Relaxed structures: R-3 ZnTiO3(0001) on R-3m KNdTe2(10-14)

4 cells of ZnTiO3(0001) on 2 of KNdTe2(10-14), with [10-10] along [1-210]; the film is strained by +4.7% and −4.4% in the plane and +0.2% along its normal. The learned potential PET-MAD placed the film on the substrate, for up to three pairs of terminations. DFT then relaxed up to 6 Å on each side of the interface, with the rest of the substrate held and the rest of the film rigid, and the same atoms of each slab alone.

The interface (14 K, 14 Nd, 96 O, 28 Te, 32 Ti and 32 Zn atoms), relaxed in r2SCAN+rVV10:
216
Lattice="9.1912 0 0 0 9.6962 0 0 0 53.76" pbc="T T F"
Te 2.303 8.787 7.158
Te 6.899 8.787 7.158
K 0.006 6.153 7.327
K 4.601 6.153 7.327
Te 2.299 3.461 7.484
Te 6.895 3.461 7.484
Nd 0.003 1.187 7.568
Nd 4.599 1.187 7.568
Te 4.595 1.319 10.699
Te 9.19 1.319 10.699
Nd 2.298 3.588 10.72
Nd 6.893 3.588 10.72
K 2.298 8.402 10.71
K 6.894 8.402 10.71
Te 4.591 5.808 10.852
Te 9.187 5.808 10.852
Te 2.298 3.623 13.976
Te 6.893 3.623 13.976
K 0 0.984 14.117
K 4.596 0.984 14.117
Nd 0 5.832 14.117
Nd 4.596 5.832 14.117
Te 2.298 8.041 14.258
Te 6.893 8.041 14.258
Te 0 5.801 17.307
Te 4.596 5.801 17.307
K 2.298 3.162 17.448
K 6.893 3.162 17.448
Nd 2.298 8.01 17.448
Nd 6.893 8.01 17.448
Te 0 0.523 17.589
Te 4.596 0.523 17.589
Te 2.298 7.979 20.638
Te 6.893 7.979 20.638
Nd 0 0.492 20.779
Nd 4.596 0.492 20.779
K 0 5.34 20.779
K 4.596 5.34 20.779
Te 2.298 2.701 20.919
Te 6.893 2.701 20.919
Te 4.61 0.499 23.979
Te 9.185 0.5 23.984
K 2.3 7.524 23.963
K 6.901 7.523 24.049
Nd 2.3 2.712 24.057
Nd 6.899 2.761 24.103
Te 0.017 4.864 24.437
Te 4.588 4.877 24.429
Te 2.281 6.928 27.19
Te 2.345 2.64 27.271
Te 6.884 2.761 27.34
Te 6.936 7.18 27.394
K 4.564 0.039 27.562
K 0.091 9.672 27.601
Nd 4.631 4.951 27.91
Nd 0.045 4.77 27.953
Zn 6.853 8.632 29.59
Zn 2.265 1.599 29.657
Zn 2.245 6.487 29.685
Zn 6.852 3.776 29.905
O 3.969 5.61 30.148
O 5.056 3.191 30.193
O 8.669 3.218 30.218
O 0.55 5.579 30.17
O 0.628 0.736 30.279
O 3.941 0.789 30.268
O 6.85 0.812 30.273
O 5.149 7.997 30.329
O 2.209 3.367 30.43
O 6.847 5.671 30.379
O 8.577 8.095 30.38
O 2.218 8.225 30.437
Ti 8.347 1.551 31.097
Ti 3.716 4.059 31.241
Ti 8.354 6.483 31.192
Ti 3.757 8.894 31.215
Ti 5.354 1.622 31.466
Ti 0.782 4.033 31.61
Ti 5.407 6.512 31.565
Ti 0.815 8.916 31.609
O 6.891 2.439 32.227
O 2.312 4.831 32.419
O 6.91 7.204 32.414
O 5.184 0.073 32.481
O 8.533 0.181 32.527
O 0.579 2.46 32.511
O 3.967 2.553 32.509
O 5.14 4.89 32.484
O 8.555 4.982 32.531
O 0.576 7.291 32.507
O 3.973 7.395 32.547
O 2.338 9.624 32.485
Zn 2.324 1.692 33.314
Zn 6.882 4.109 33.288
Zn 2.311 6.557 33.327
Zn 6.891 8.98 33.291
Zn 8.642 1.549 34.112
Zn 4.037 3.973 34.127
Zn 8.629 6.389 34.125
Zn 4.027 8.825 34.119
O 6.971 0.683 34.897
O 1.153 0.796 34.914
O 2.375 3.107 34.897
O 5.748 3.22 34.914
O 6.971 5.531 34.897
O 1.153 5.644 34.914
O 2.375 7.955 34.897
O 5.748 8.068 34.914
O 3.953 0.904 34.95
O 8.548 3.328 34.95
O 3.953 5.752 34.95
O 8.548 8.176 34.95
Ti 5.514 1.585 35.739
Ti 0.918 4.01 35.739
Ti 5.514 6.434 35.739
Ti 0.918 8.858 35.739
Ti 2.531 1.619 36.294
Ti 7.126 4.044 36.294
Ti 2.531 6.468 36.294
Ti 7.126 8.892 36.294
O 5.671 0.098 37.136
O 4.094 2.298 37.085
O 6.891 2.409 37.12
O 1.075 2.522 37.136
O 8.69 4.723 37.085
O 2.295 4.833 37.12
O 5.671 4.946 37.136
O 4.094 7.146 37.085
O 6.891 7.257 37.12
O 1.075 7.37 37.136
O 8.69 9.571 37.085
O 2.295 9.681 37.12
Zn 8.59 1.648 37.949
Zn 3.994 4.072 37.949
Zn 8.59 6.496 37.949
Zn 3.994 8.92 37.949
Zn 5.583 1.556 38.7
Zn 0.987 3.98 38.7
Zn 5.583 6.404 38.7
Zn 0.987 8.829 38.7
O 3.907 0.683 39.513
O 7.28 0.796 39.529
O 8.502 3.107 39.513
O 2.684 3.22 39.529
O 3.907 5.531 39.513
O 7.28 5.644 39.529
O 8.502 7.955 39.513
O 2.684 8.068 39.529
O 0.889 0.904 39.566
O 5.485 3.328 39.566
O 0.889 5.752 39.566
O 5.485 8.176 39.566
Ti 2.45 1.585 40.355
Ti 7.046 4.01 40.355
Ti 2.45 6.434 40.355
Ti 7.046 8.858 40.355
Ti 8.658 1.619 40.91
Ti 4.062 4.044 40.91
Ti 8.658 6.468 40.91
Ti 4.062 8.892 40.91
O 1.03 2.298 41.7
O 3.827 2.409 41.736
O 5.626 4.723 41.7
O 8.423 4.833 41.736
O 1.03 7.146 41.7
O 3.827 7.257 41.736
O 5.626 9.571 41.7
O 8.423 9.681 41.736
O 2.607 0.098 41.752
O 7.203 2.522 41.752
O 2.607 4.946 41.752
O 7.203 7.37 41.752
Zn 5.544 1.647 42.556
Zn 0.949 4.071 42.556
Zn 5.544 6.495 42.556
Zn 0.949 8.919 42.556
Zn 2.65 1.515 43.313
Zn 7.246 3.939 43.313
Zn 2.65 6.364 43.313
Zn 7.245 8.788 43.313
O 1.017 0.632 44.118
O 5.612 3.057 44.118
O 1.017 5.481 44.118
O 5.612 7.905 44.118
O 4.356 0.745 44.16
O 7.237 0.828 44.23
O 8.952 3.169 44.16
O 2.642 3.252 44.23
O 4.356 5.593 44.16
O 7.237 5.676 44.23
O 8.952 8.017 44.16
O 2.642 8.1 44.23
Ti 8.768 1.548 45.044
Ti 4.173 3.972 45.044
Ti 8.768 6.396 45.044
Ti 4.173 8.82 45.044
Ti 5.789 1.581 45.516
Ti 1.194 4.005 45.516
Ti 5.789 6.429 45.516
Ti 1.194 8.853 45.516
O 7.329 2.231 46.333
O 0.987 2.372 46.331
O 2.734 4.655 46.333
O 5.582 4.796 46.331
O 7.329 7.079 46.333
O 0.987 7.221 46.331
O 2.734 9.503 46.333
O 5.582 9.645 46.331
O 8.98 0.036 46.368
O 4.384 2.46 46.368
O 8.98 4.884 46.368
O 4.384 7.308 46.368
Zn 2.709 1.67 46.579
Zn 7.305 4.094 46.579
Zn 2.709 6.518 46.579
Zn 7.305 8.942 46.579

The strained slab of R-3 ZnTiO3(0001) alone (96 O, 32 Ti and 32 Zn atoms), relaxed in r2SCAN+rVV10:
160
Lattice="9.1912 0 0 0 9.6962 0 0 0 30.24" pbc="T T F"
Zn 2.267 1.544 6.869
Zn 6.863 3.968 6.869
Zn 2.267 6.392 6.869
Zn 6.863 8.816 6.869
O 0.592 0.757 7.074
O 3.989 0.841 7.107
O 6.836 0.98 7.109
O 5.187 3.181 7.074
O 8.585 3.265 7.108
O 2.24 3.404 7.109
O 0.592 5.605 7.074
O 3.989 5.689 7.107
O 6.836 5.828 7.109
O 5.188 8.029 7.074
O 8.585 8.114 7.107
O 2.241 8.252 7.109
Ti 8.375 1.634 7.926
Ti 3.779 4.059 7.926
Ti 8.376 6.483 7.926
Ti 3.78 8.907 7.926
Ti 5.399 1.664 8.385
Ti 0.804 4.087 8.385
Ti 5.4 6.512 8.385
Ti 0.805 8.936 8.385
O 6.935 2.391 9.205
O 2.34 4.815 9.204
O 6.936 7.239 9.205
O 2.34 9.663 9.205
O 5.211 0.05 9.283
O 8.554 0.16 9.317
O 0.616 2.474 9.283
O 3.958 2.584 9.317
O 5.211 4.898 9.283
O 8.554 5.008 9.317
O 0.615 7.322 9.283
O 3.958 7.432 9.317
Zn 2.325 1.699 10.136
Zn 6.92 4.123 10.135
Zn 2.325 6.547 10.135
Zn 6.92 8.972 10.135
Zn 8.627 1.568 10.887
Zn 4.031 3.992 10.887
Zn 8.627 6.416 10.887
Zn 4.032 8.84 10.887
O 6.969 0.694 11.693
O 1.151 0.807 11.71
O 3.951 0.915 11.747
O 2.373 3.118 11.693
O 5.747 3.231 11.71
O 8.547 3.339 11.747
O 6.969 5.542 11.693
O 1.151 5.655 11.71
O 3.951 5.763 11.747
O 2.373 7.966 11.693
O 5.747 8.079 11.71
O 8.547 8.187 11.747
Ti 5.512 1.597 12.536
Ti 0.916 4.021 12.536
Ti 5.512 6.445 12.536
Ti 0.916 8.869 12.536
Ti 2.529 1.631 13.091
Ti 7.125 4.055 13.091
Ti 2.529 6.479 13.091
Ti 7.125 8.903 13.091
O 5.669 0.109 13.933
O 4.092 2.31 13.881
O 6.889 2.42 13.916
O 1.074 2.533 13.933
O 8.688 4.734 13.881
O 2.293 4.844 13.916
O 5.669 4.957 13.933
O 4.092 7.158 13.881
O 6.889 7.268 13.916
O 1.074 7.381 13.933
O 8.688 9.582 13.881
O 2.293 9.692 13.916
Zn 8.588 1.66 14.746
Zn 3.992 4.084 14.746
Zn 8.588 6.508 14.746
Zn 3.992 8.932 14.746
Zn 5.581 1.568 15.496
Zn 0.986 3.992 15.496
Zn 5.581 6.416 15.496
Zn 0.986 8.84 15.496
O 3.905 0.694 16.309
O 7.278 0.807 16.325
O 8.501 3.118 16.309
O 2.683 3.231 16.325
O 3.905 5.542 16.309
O 7.278 5.655 16.325
O 8.501 7.966 16.309
O 2.683 8.079 16.325
O 0.887 0.915 16.362
O 5.483 3.339 16.362
O 0.887 5.763 16.362
O 5.483 8.187 16.362
Ti 2.448 1.597 17.151
Ti 7.044 4.021 17.151
Ti 2.448 6.445 17.151
Ti 7.044 8.869 17.151
Ti 8.656 1.631 17.706
Ti 4.061 4.055 17.706
Ti 8.656 6.479 17.706
Ti 4.061 8.903 17.706
O 2.606 0.109 18.548
O 1.028 2.31 18.496
O 3.825 2.42 18.532
O 7.201 2.533 18.548
O 5.624 4.734 18.496
O 8.421 4.844 18.532
O 2.606 4.957 18.548
O 1.028 7.158 18.496
O 3.825 7.268 18.532
O 7.201 7.381 18.548
O 5.624 9.582 18.496
O 8.421 9.692 18.532
Zn 5.543 1.659 19.352
Zn 0.947 4.083 19.352
Zn 5.543 6.507 19.352
Zn 0.947 8.931 19.352
Zn 2.648 1.527 20.109
Zn 7.244 3.951 20.109
Zn 2.648 6.375 20.109
Zn 7.244 8.799 20.109
O 1.015 0.644 20.915
O 5.611 3.068 20.915
O 1.015 5.492 20.915
O 5.611 7.916 20.915
O 4.355 0.756 20.956
O 7.235 0.839 21.026
O 8.95 3.18 20.956
O 2.64 3.263 21.026
O 4.355 5.604 20.956
O 7.235 5.687 21.026
O 8.95 8.028 20.956
O 2.64 8.111 21.026
Ti 8.766 1.559 21.84
Ti 4.171 3.983 21.84
Ti 8.766 6.407 21.84
Ti 4.171 8.831 21.84
Ti 5.788 1.592 22.313
Ti 1.192 4.016 22.313
Ti 5.788 6.44 22.313
Ti 1.192 8.864 22.313
O 7.327 2.243 23.129
O 0.985 2.384 23.128
O 2.732 4.667 23.129
O 5.581 4.808 23.128
O 7.327 7.091 23.129
O 0.985 7.232 23.128
O 2.732 9.515 23.129
O 5.581 9.656 23.128
O 8.978 0.047 23.164
O 4.383 2.471 23.164
O 8.978 4.895 23.164
O 4.383 7.319 23.164
Zn 2.707 1.681 23.375
Zn 7.303 4.105 23.375
Zn 2.707 6.529 23.375
Zn 7.303 8.953 23.375
